Relaxed structures: Fm-3m CaF2(111) on C2221 Y3TaO7(110)

4 cells of CaF2(111) on 1 of Y3TaO7(110), with [1-21] along [1-10]; the film is strained by −3.3% and −3.4% in the plane and +3.6% along its normal. The learned potential PET-MAD placed the film on the substrate, for up to three pairs of terminations. DFT then relaxed up to 6 Å on each side of the interface, with the rest of the substrate held and the rest of the film rigid, and the same atoms of each slab alone.

The interface (24 Ca, 48 F, 42 O, 6 Ta and 18 Y atoms), relaxed in r2SCAN+rVV10:
138
Lattice="6.424 0 0 0 7.4245 0 0 0 50.4" pbc="T T F"
O 3.732 2.911 6.617
O 6.274 3.998 7.79
O 6.212 7.154 7.776
O 3.835 5.577 7.885
O 2.575 0.383 8.055
Ta 4.356 3.655 8.088
Y 0.972 1.955 8.225
Y 1.386 5.593 8.228
Ta 4.405 7.366 8.413
O 5.034 1.823 8.759
O 2.386 3.604 8.837
O 4.543 3.871 10.291
O 4.414 7.16 10.258
O 1.075 1.746 10.354
O 1.115 5.653 10.41
Y 5.363 1.853 11.077
Y 2.407 3.727 11.078
Y 2.109 0 11.532
Y 5.491 5.468 11.486
O 3.306 1.867 12.103
O 3.402 5.568 12.157
O 6.317 0.188 12.362
O 6.19 3.405 12.458
O 5.908 5.568 13.941
O 1.991 7.236 13.856
O 1.942 4.02 14.006
Y 3.046 1.91 14.347
Ta 0.062 3.712 14.344
Ta 0.054 0 14.356
Y 3.494 5.622 14.352
O 4.599 0.308 14.693
O 0.632 1.856 14.758
O 4.549 3.524 14.844
O 0.35 7.117 16.242
O 0.224 3.9 16.338
O 3.138 1.856 16.543
O 3.221 5.568 16.601
Y 1.034 1.802 17.174
Y 4.434 3.712 17.226
Y 4.208 0 17.544
Y 1.185 5.515 17.596
O 5.422 1.856 18.169
O 5.505 5.568 18.227
O 1.995 0.188 18.432
O 1.869 3.405 18.528
O 4.082 7.212 19.947
O 4.076 3.977 19.996
O 1.606 5.564 20.025
Ta 2.144 0.009 20.398
Y 5.144 1.917 20.447
Ta 2.204 3.696 20.409
Y 5.596 5.579 20.422
O 2.733 1.841 20.786
O 0.254 0.281 20.854
O 0.288 3.486 20.879
O 2.429 7.147 22.295
O 2.443 3.845 22.432
O 5.282 5.436 22.606
O 5.158 2.055 22.65
Y 3.147 1.631 23.338
Y 0.25 3.7 23.25
Y 6.324 7.403 23.486
Y 3.24 5.622 23.589
O 1.104 1.782 24.099
O 1.113 5.6 24.239
O 4.256 0.002 24.336
F 3.34 2.203 25.609
F 6.158 3.692 25.618
F 3.35 5.363 25.838
F 0.005 0.023 25.861
Ca 1.085 1.902 26.439
Ca 1.069 5.565 26.522
Ca 4.321 0.027 26.603
Ca 4.313 3.703 26.928
F 2.195 0.061 27.324
F 5.404 1.855 27.524
F 2.066 3.7 27.479
F 5.406 5.58 27.533
F 1.12 5.607 29.049
F 4.295 0.013 29.058
F 1.104 1.851 29.073
F 4.288 3.72 29.152
Ca 2.17 0.019 29.878
Ca 5.396 1.843 29.924
Ca 2.13 3.724 29.919
Ca 5.392 5.606 29.919
F 3.239 1.865 30.749
F 0.015 3.731 30.744
F 3.236 5.587 30.745
F 0.031 0.008 30.758
F 2.168 0.014 32.307
F 5.38 1.87 32.307
F 2.168 3.726 32.307
F 5.38 5.582 32.307
Ca 0.026 0.014 33.146
Ca 3.238 1.87 33.146
Ca 0.026 3.726 33.146
Ca 3.238 5.582 33.146
F 4.309 0.012 33.984
F 1.097 1.869 33.984
F 4.309 3.725 33.984
F 1.097 5.581 33.984
F 0.026 0.014 35.553
F 3.239 1.87 35.553
F 0.026 3.726 35.553
F 3.239 5.582 35.553
Ca 4.309 0.014 36.392
Ca 1.097 1.87 36.392
Ca 4.309 3.726 36.392
Ca 1.097 5.582 36.392
F 2.168 0.012 37.23
F 5.38 1.869 37.23
F 2.168 3.725 37.23
F 5.38 5.581 37.23
F 4.308 0.012 38.798
F 1.096 1.868 38.798
F 4.308 3.724 38.798
F 1.096 5.58 38.798
Ca 2.169 0.013 39.645
Ca 5.381 1.869 39.645
Ca 2.169 3.725 39.645
Ca 5.381 5.581 39.645
F 0.025 0.012 40.48
F 3.237 1.868 40.48
F 0.025 3.724 40.48
F 3.237 5.58 40.48
F 2.167 0.009 42.027
F 5.379 1.865 42.027
F 2.167 3.721 42.027
F 5.379 5.577 42.027
Ca 0.026 0.008 42.874
Ca 3.238 1.864 42.874
Ca 0.026 3.72 42.874
Ca 3.238 5.576 42.874
F 4.308 0.009 43.747
F 1.096 1.865 43.747
F 4.308 3.721 43.747
F 1.096 5.577 43.747

The strained slab of Fm-3m CaF2(111) alone (24 Ca and 48 F atoms), relaxed in r2SCAN+rVV10:
72
Lattice="6.424 0 0 0 7.4245 0 0 0 32" pbc="T T F"
F 0.033 0.017 7.045
F 3.245 1.873 7.045
F 0.033 3.729 7.045
F 3.245 5.585 7.045
Ca 4.316 0.017 7.907
Ca 1.104 1.873 7.907
Ca 4.316 3.729 7.908
Ca 1.104 5.585 7.908
F 2.174 0.017 8.75
F 5.386 1.873 8.75
F 2.174 3.729 8.75
F 5.386 5.585 8.75
F 4.315 0.018 10.297
F 1.103 1.873 10.296
F 4.316 3.73 10.296
F 1.103 5.586 10.296
Ca 2.174 0.018 11.137
Ca 5.386 1.874 11.137
Ca 2.174 3.73 11.137
Ca 5.386 5.586 11.137
F 0.032 0.018 11.976
F 3.244 1.874 11.975
F 0.032 3.73 11.975
F 3.244 5.586 11.976
F 2.173 0.019 13.538
F 5.385 1.875 13.538
F 2.173 3.731 13.538
F 5.385 5.587 13.538
Ca 0.031 0.019 14.376
Ca 3.243 1.875 14.376
Ca 0.031 3.731 14.376
Ca 3.243 5.587 14.376
F 4.314 0.017 15.214
F 1.102 1.873 15.214
F 4.314 3.73 15.214
F 1.102 5.586 15.214
F 0.031 0.019 16.784
F 3.243 1.875 16.784
F 0.031 3.731 16.784
F 3.243 5.587 16.784
Ca 4.314 0.019 17.622
Ca 1.102 1.875 17.622
Ca 4.314 3.731 17.622
Ca 1.102 5.587 17.622
F 2.172 0.017 18.46
F 5.384 1.873 18.46
F 2.172 3.73 18.46
F 5.384 5.586 18.46
F 4.313 0.017 20.029
F 1.101 1.873 20.029
F 4.313 3.729 20.029
F 1.101 5.585 20.029
Ca 2.174 0.018 20.875
Ca 5.386 1.874 20.875
Ca 2.174 3.73 20.875
Ca 5.386 5.586 20.875
F 0.03 0.017 21.711
F 3.242 1.873 21.711
F 0.03 3.729 21.711
F 3.242 5.585 21.711
F 2.171 0.014 23.258
F 5.383 1.87 23.258
F 2.171 3.726 23.258
F 5.383 5.582 23.258
Ca 0.031 0.013 24.104
Ca 3.243 1.869 24.104
Ca 0.031 3.725 24.104
Ca 3.243 5.581 24.104
F 4.313 0.014 24.977
F 1.101 1.87 24.977
F 4.313 3.726 24.977
F 1.101 5.582 24.977

The interface (24 Ca, 48 F, 42 O, 6 Ta and 18 Y atoms), relaxed in r2SCAN+rVV10:
138
Lattice="6.424 0 0 0 7.4245 0 0 0 50.4" pbc="T T F"
O 2.3 3.737 7.037
O 5.466 1.874 7.185
O 5.433 5.501 7.393
Y 3.35 1.954 7.745
Y 0.265 3.684 7.892
Y 3.425 5.281 8.155
Y 6.245 7.416 8.233
O 1.305 1.722 8.805
O 1.406 5.785 8.774
O 4.07 0.171 9.013
O 4.047 3.376 9.168
O 6.242 7.205 10.547
O 6.279 3.981 10.551
O 3.817 5.548 10.622
Y 0.97 1.871 10.989
Ta 4.402 3.713 11.041
Y 1.382 5.624 10.973
Ta 4.317 7.417 11.017
O 4.941 1.852 11.428
O 2.455 0.242 11.463
O 2.455 3.516 11.511
O 4.671 7.117 12.901
O 4.545 3.9 12.997
O 1.036 1.856 13.201
O 1.118 5.568 13.26
Y 5.355 1.802 13.833
Y 2.332 3.712 13.885
Y 2.106 0 14.202
Y 5.507 5.515 14.255
O 3.32 1.856 14.827
O 3.402 5.568 14.886
O 6.317 0.188 15.09
O 6.19 3.405 15.186
O 1.991 7.236 16.584
O 1.942 4.02 16.735
O 5.908 5.568 16.67
Ta 0.054 0 17.085
Y 3.046 1.91 17.076
Ta 0.062 3.712 17.073
Y 3.494 5.622 17.081
O 4.599 0.308 17.422
O 0.632 1.856 17.487
O 4.549 3.524 17.573
O 0.35 7.117 18.971
O 0.224 3.9 19.067
O 3.151 1.833 19.278
O 3.189 5.581 19.309
Y 1.066 1.826 19.908
Y 4.385 3.704 20.035
Y 4.249 0.002 20.21
Y 1.148 5.516 20.269
O 5.507 1.813 20.88
O 5.412 5.582 20.881
O 2.027 0.185 21.243
O 1.984 3.461 21.244
O 1.255 5.55 22.474
O 4.225 3.747 22.551
O 4.218 7.359 22.594
Y 5.459 5.541 23.048
Y 5.244 1.853 23.083
Ta 2.246 3.794 23.103
Ta 2.232 7.256 23.126
O 2.718 1.845 23.532
O 0.417 0.207 23.742
O 0.411 3.471 23.743
O 3.045 5.536 23.953
F 5.316 1.835 25.387
F 5.523 5.549 25.365
F 2.406 0.022 25.453
F 2.398 3.644 25.483
Ca 0.184 3.666 26.148
Ca 0.177 0.005 26.151
Ca 3.384 5.543 26.277
Ca 3.325 1.835 26.375
F 1.212 5.554 27.023
F 1.159 1.829 27.071
F 4.499 3.697 27.111
F 4.492 7.394 27.11
F 3.355 1.834 28.668
F 0.19 3.694 28.657
F 3.366 5.546 28.656
F 0.185 7.4 28.659
Ca 1.22 1.835 29.51
Ca 4.462 3.698 29.492
Ca 1.234 5.547 29.48
Ca 4.461 7.394 29.494
F 5.508 1.835 30.329
F 2.316 3.691 30.333
F 5.519 5.546 30.332
F 2.315 7.402 30.333
F 1.239 1.834 31.891
F 4.451 3.69 31.891
F 1.239 5.546 31.891
F 4.451 7.402 31.891
Ca 5.522 1.834 32.73
Ca 2.31 3.69 32.73
Ca 5.522 5.546 32.73
Ca 2.31 7.402 32.73
F 3.38 1.833 33.568
F 0.168 3.689 33.568
F 3.38 5.545 33.568
F 0.168 7.401 33.568
F 5.522 1.834 35.137
F 2.31 3.69 35.137
F 5.522 5.546 35.137
F 2.31 7.402 35.137
Ca 3.38 1.834 35.976
Ca 0.168 3.69 35.976
Ca 3.38 5.546 35.976
Ca 0.168 7.402 35.976
F 1.239 1.833 36.814
F 4.451 3.689 36.814
F 1.239 5.545 36.814
F 4.451 7.401 36.814
F 3.38 1.832 38.382
F 0.168 3.688 38.382
F 3.38 5.544 38.382
F 0.168 7.4 38.382
Ca 1.24 1.833 39.228
Ca 4.452 3.689 39.228
Ca 1.24 5.545 39.228
Ca 4.452 7.401 39.228
F 5.52 1.832 40.064
F 2.308 3.688 40.064
F 5.52 5.544 40.064
F 2.308 7.4 40.064
F 1.238 1.829 41.611
F 4.45 3.685 41.611
F 1.238 5.541 41.611
F 4.45 7.397 41.611
Ca 5.521 1.828 42.458
Ca 2.309 3.684 42.458
Ca 5.521 5.54 42.458
Ca 2.309 7.396 42.458
F 3.379 1.829 43.331
F 0.167 3.685 43.331
F 3.379 5.541 43.331
F 0.167 7.397 43.331
